Relaxed point defects in ZrLi2Mg3O6 (C2/m)

Each is one defect in a periodic cell, named by the atoms that it adds and removes. Nearby atoms may have rearranged, and its site needn't be the most stable one. Unless it was free, the lattice is the bulk crystal's, which may come from another functional.

One O vacancy (Li16Mg24O47Zr8), relaxed in HSE06:
95
Lattice="-10.4015 0 0.0019 -6.9419 0 -9.8333 13.8724 -8.9865 4.9148" pbc="T T T"
O -11.295 -1.446 -8.556
O -6.108 -1.442 -8.561
O -13.794 -0.002 -8.586
O -8.604 -0.004 -8.587
Mg -10.404 -2.928 -7.371
Mg -5.204 -2.925 -7.374
Mg -13.003 -1.56 -7.374
Mg -7.804 -1.56 -7.364
O -6.908 -5.936 -6.192
O -1.705 -5.934 -6.2
O -4.4 -4.492 -6.162
O 0.802 -4.491 -6.164
O -6.908 -3.044 -6.195
O -1.707 -3.045 -6.193
O -9.509 -1.444 -6.187
O -4.308 -1.439 -6.198
O -7 -0.017 -6.132
Li -0.813 -7.528 -4.955
Li -3.502 -5.918 -4.954
Li 4.346 -7.508 -4.914
Li 1.733 -5.958 -4.919
Zr -6.078 -4.485 -4.914
Zr -0.871 -4.497 -4.919
Li -8.679 -3.023 -4.915
Li -3.47 -3.02 -4.92
Li -11.272 -1.47 -4.918
Li -6.076 -1.458 -4.916
Zr -13.871 -0.001 -4.916
O -7.746 -4.488 -3.669
O -2.544 -4.49 -3.673
O -10.345 0.001 -3.659
O 2.575 -7.539 -3.641
O -5.244 -5.929 -3.641
O -0.026 -5.938 -3.644
O -5.235 -3.043 -3.64
O -0.033 -3.049 -3.645
O -7.838 -1.445 -3.629
O -2.634 -1.448 -3.644
Mg -1.738 -8.968 -2.461
Mg 3.468 -8.984 -2.454
Mg 0.869 -7.422 -2.46
Mg 6.083 -7.421 -2.462
Mg -1.731 -6.051 -2.451
Mg 3.468 -6.055 -2.457
Mg -4.336 -4.493 -2.459
Mg 0.868 -4.493 -2.461
Mg -6.937 -2.926 -2.454
Mg -1.74 -2.936 -2.468
Mg -9.538 -1.57 -2.465
Mg -4.335 -1.563 -2.461
Mg -12.138 -0.001 -2.463
Mg -6.93 -0.001 -2.458
O -0.822 -7.53 -1.26
O 4.371 -7.538 -1.278
O -3.445 -5.93 -1.261
O 1.767 -5.938 -1.277
O -3.438 -3.045 -1.276
O 1.759 -3.047 -1.275
O -0.849 -1.463 -1.296
O -6.034 -1.444 -1.274
O 1.677 -8.986 -1.245
O -0.929 -4.494 -1.248
O 4.271 -4.489 -1.246
O -3.522 -0.001 -1.248
Zr 5.199 -8.981 0.005
Li 2.598 -7.517 0.004
Li 7.802 -7.52 0.001
Li 0 -5.968 -0.003
Li 5.204 -5.959 -0.003
Zr -2.601 -4.49 0.003
Zr 2.601 -4.492 0
Li -0.001 -3.053 -0.005
Li -5.202 -3.026 -0.002
Li -7.796 -1.455 0.007
Li -2.615 -1.484 -0.005
Zr -5.187 -0.001 0.002
Zr -0.018 -0.039 -0.012
O 8.734 -8.984 1.248
O -4.271 -4.487 1.249
O 0.928 -4.489 1.246
O 0.842 -7.539 1.28
O 6.037 -7.539 1.284
O -1.762 -5.937 1.278
O 3.436 -5.938 1.279
O -1.761 -3.043 1.278
O 3.438 -3.044 1.276
Mg 4.337 -7.421 2.472
Mg 9.539 -7.421 2.457
Mg 1.734 -6.055 2.459
Mg 6.938 -6.053 2.454
Mg -0.864 -4.491 2.458
Mg 4.34 -4.488 2.453
O 7.836 -7.54 3.642
O 5.138 -8.984 3.688
O 2.637 -7.544 3.656
